Relaxed structures: I4/mcm Zr2Ni(110) on R-3 CaPtF6(01-12)

4 cells of Zr2Ni(110) on 3 of CaPtF6(01-12), with [1-1-1] along [2-1-10]; the film is strained by −3.6% and −4.6% in the plane and +5.6% along its normal. The learned potential PET-MAD placed the film on the substrate, for up to three pairs of terminations. DFT then relaxed up to 6 Å on each side of the interface, with the rest of the substrate held and the rest of the film rigid, and the same atoms of each slab alone.

The interface (15 Ca, 90 F, 24 Ni, 15 Pt and 48 Zr atoms), relaxed in r2SCAN+rVV10:
192
Lattice="5.0675 0 0 0 17.3325 0 0 0 46.08" pbc="T T F"
F 3.464 0.217 6.896
F 3.464 5.995 6.896
F 3.464 11.773 6.896
F 1.885 3.914 7.914
F 1.885 9.692 7.914
F 1.885 15.469 7.914
F 1.065 0.809 7.965
F 1.065 6.587 7.965
F 1.065 12.364 7.965
Pt 2.625 5.602 8.56
Pt 2.625 11.379 8.56
Pt 2.625 17.157 8.56
Ca 0.141 2.684 8.689
Ca 0.141 8.461 8.689
Ca 0.141 14.239 8.689
F 4.182 4.605 9.143
F 4.182 10.383 9.143
F 4.182 16.16 9.143
F 3.348 1.51 9.204
F 3.348 7.287 9.204
F 3.348 13.065 9.204
F 1.783 5.184 10.3
F 1.783 10.961 10.3
F 1.783 16.739 10.3
F 0.885 2.327 10.723
F 0.885 8.105 10.723
F 0.885 13.882 10.723
F 4.359 0.303 11.795
F 3.521 2.965 11.755
F 4.359 6.08 11.795
F 3.521 8.743 11.755
F 4.359 11.858 11.795
F 3.521 14.52 11.755
Pt 0 1.999 12.421
Ca 2.534 4.888 12.421
Pt 0 7.776 12.421
Ca 2.534 10.665 12.421
Pt 0 13.554 12.421
Ca 2.534 16.443 12.421
F 0.708 3.704 13.04
F 0.708 9.482 13.04
F 0.708 15.259 13.04
F 1.564 1.044 13.081
F 1.564 6.822 13.081
F 1.564 12.599 13.081
F 4.212 1.666 14.138
F 4.212 7.443 14.138
F 4.212 13.22 14.138
F 3.389 4.555 14.489
F 3.389 10.332 14.489
F 3.389 16.11 14.489
F 0.97 5.176 15.546
F 0.97 10.954 15.546
F 0.97 16.731 15.546
F 1.825 2.516 15.587
F 1.825 8.294 15.587
F 1.825 14.071 15.587
Ca 0 1.333 16.206
Pt 2.534 4.221 16.206
Ca 0 7.11 16.206
Pt 2.534 9.999 16.206
Ca 0 12.888 16.206
Pt 2.534 15.776 16.206
F 3.242 0.149 16.824
F 3.242 5.926 16.824
F 3.242 11.704 16.824
F 4.098 3.267 16.865
F 4.098 9.044 16.865
F 4.098 14.822 16.865
F 1.678 3.888 17.923
F 1.678 9.665 17.923
F 1.678 15.443 17.923
F 0.856 1 18.273
F 0.856 6.777 18.273
F 0.856 12.555 18.273
F 3.504 1.621 19.331
F 3.504 7.398 19.331
F 3.504 13.176 19.331
F 4.359 4.739 19.371
F 4.359 10.516 19.371
F 4.359 16.294 19.371
Ca 2.599 3.515 19.938
Ca 2.61 9.385 19.851
Pt 5.058 0.672 19.99
Pt 5.049 6.431 19.987
Ca 2.505 15.037 20.011
Pt 0.063 12.361 20.068
F 0.682 2.428 20.554
F 0.702 8.173 20.621
F 1.446 5.341 20.694
F 1.518 17.052 20.716
F 1.565 11.234 20.794
F 0.6 14.428 21.05
F 4.264 0.318 21.736
F 4.209 6.005 21.663
F 3.407 3.29 21.904
F 4.389 12.05 21.883
F 3.136 9.349 21.961
Ca 0.165 9.936 22.176
F 2.981 15.234 22.178
Ca 0.268 4.036 22.588
Ca 5.018 15.694 22.711
F 1.154 2.048 23.122
F 4.973 7.975 23.342
F 1.907 5.325 23.391
Pt 2.327 0.804 24.009
F 1.347 9.855 24.081
F 4.494 5.467 24.256
F 4.359 13.825 24.309
Pt 0.995 12.834 24.483
F 2.76 11.872 24.692
F 3.341 16.462 24.776
Zr 3.971 7.38 24.893
F 0.738 15.777 24.959
F 3.519 3.261 25.146
F 0.76 3.412 25.127
Pt 2.033 5.716 25.476
F 4.439 10.522 25.657
F 2.754 8.829 25.894
Zr 1.459 10.598 25.962
F 2.733 14.226 26.077
F 4.864 0.451 26.157
Zr 4.587 4.681 26.348
Zr 4.058 12.556 26.341
Zr 1.832 17.072 26.294
Zr 2.103 2.747 26.518
Zr 4.339 15.57 26.564
Zr 1.049 7.582 26.982
Zr 4.143 9.57 27.689
Zr 1.657 13.953 27.995
Zr 4.505 1.084 28.184
Zr 2.168 5.372 28.278
Ni 0.463 11.737 28.528
Ni 1.976 1.114 28.616
Ni 0.663 3.31 28.652
Ni 1.718 9.649 28.741
Ni 4.308 13.968 28.719
Ni 3.139 16.224 28.693
Ni 4.659 5.556 28.881
Ni 3.245 7.565 28.938
Zr 3.102 11.794 29.564
Zr 0.651 16.201 29.651
Zr 3.25 3.217 29.762
Zr 0.645 7.633 29.913
Zr 3.144 14.743 31.135
Zr 3.235 0.331 31.219
Zr 0.654 1.742 31.204
Zr 0.563 10.465 31.224
Zr 0.661 13.312 31.186
Zr 0.702 4.648 31.266
Zr 3.145 9.042 31.263
Zr 3.189 6.084 31.35
Zr 3.188 3.213 32.779
Zr 0.654 7.546 32.779
Zr 3.188 11.88 32.779
Zr 0.654 16.213 32.779
Ni 1.92 1.048 33.661
Ni 0.655 3.213 33.66
Ni 4.454 5.381 33.661
Ni 3.188 7.546 33.66
Ni 1.92 9.714 33.661
Ni 0.655 11.88 33.66
Ni 4.454 14.047 33.661
Ni 3.188 16.213 33.66
Zr 4.454 1.048 34.55
Zr 1.92 5.381 34.55
Zr 4.454 9.714 34.55
Zr 1.92 14.047 34.55
Zr 1.938 2.505 36.115
Zr 4.435 3.925 36.109
Zr 4.471 6.838 36.115
Zr 1.901 8.258 36.109
Zr 1.938 11.171 36.115
Zr 4.435 12.591 36.109
Zr 4.471 15.505 36.115
Zr 1.901 16.924 36.109
Zr 4.45 1.047 37.542
Zr 1.917 5.38 37.542
Zr 4.45 9.713 37.542
Zr 1.917 14.046 37.542
Ni 1.917 1.05 38.475
Ni 0.653 3.216 38.481
Ni 4.451 5.383 38.475
Ni 3.187 7.55 38.481
Ni 1.917 9.716 38.475
Ni 0.653 11.883 38.481
Ni 4.451 14.05 38.475
Ni 3.187 16.216 38.481
Zr 3.19 3.219 39.206
Zr 0.656 7.552 39.206
Zr 3.19 11.885 39.206
Zr 0.656 16.218 39.206

The strained slab of I4/mcm Zr2Ni(110) alone (24 Ni and 48 Zr atoms), relaxed in r2SCAN+rVV10:
72
Lattice="5.0675 0 0 0 17.3325 0 0 0 25.92" pbc="T T F"
Zr 1.987 2.652 6.633
Zr 4.411 4.021 6.634
Zr 4.521 6.987 6.634
Zr 1.879 8.352 6.634
Zr 1.988 11.32 6.634
Zr 4.413 12.686 6.632
Zr 4.521 15.651 6.632
Zr 1.878 17.022 6.632
Zr 4.467 1.17 7.884
Zr 1.933 5.503 7.886
Zr 4.468 9.837 7.886
Zr 1.934 14.17 7.883
Ni 1.934 1.17 8.932
Ni 0.667 3.337 8.929
Ni 4.468 5.504 8.932
Ni 3.201 7.67 8.93
Ni 1.935 9.837 8.932
Ni 0.668 12.004 8.93
Ni 4.468 14.17 8.932
Ni 3.201 16.336 8.929
Zr 3.201 3.337 9.755
Zr 0.668 7.671 9.755
Zr 3.202 12.005 9.755
Zr 0.668 16.337 9.755
Zr 3.224 0.46 11.305
Zr 0.646 1.881 11.304
Zr 0.69 4.793 11.305
Zr 3.18 6.215 11.304
Zr 3.224 9.127 11.305
Zr 0.647 10.548 11.304
Zr 0.691 13.46 11.305
Zr 3.18 14.881 11.304
Zr 3.203 3.338 12.837
Zr 0.67 7.671 12.837
Zr 3.203 12.004 12.837
Zr 0.67 16.337 12.837
Ni 1.935 1.173 13.719
Ni 0.67 3.338 13.718
Ni 4.469 5.506 13.719
Ni 3.203 7.671 13.718
Ni 1.935 9.839 13.719
Ni 0.67 12.004 13.718
Ni 4.469 14.172 13.719
Ni 3.203 16.337 13.718
Zr 4.469 1.172 14.608
Zr 1.935 5.505 14.608
Zr 4.469 9.839 14.608
Zr 1.935 14.172 14.608
Zr 1.953 2.63 16.173
Zr 4.45 4.05 16.167
Zr 4.487 6.963 16.173
Zr 1.917 8.383 16.167
Zr 1.953 11.296 16.173
Zr 4.45 12.716 16.167
Zr 4.487 15.629 16.173
Zr 1.917 17.049 16.167
Zr 4.466 1.172 17.6
Zr 1.932 5.505 17.6
Zr 4.466 9.838 17.6
Zr 1.932 14.171 17.6
Ni 1.932 1.175 18.534
Ni 0.668 3.341 18.54
Ni 4.466 5.508 18.534
Ni 3.202 7.674 18.54
Ni 1.932 9.841 18.534
Ni 0.668 12.007 18.54
Ni 4.466 14.174 18.534
Ni 3.202 16.34 18.54
Zr 3.205 3.344 19.264
Zr 0.671 7.677 19.264
Zr 3.205 12.01 19.264
Zr 0.671 16.343 19.264
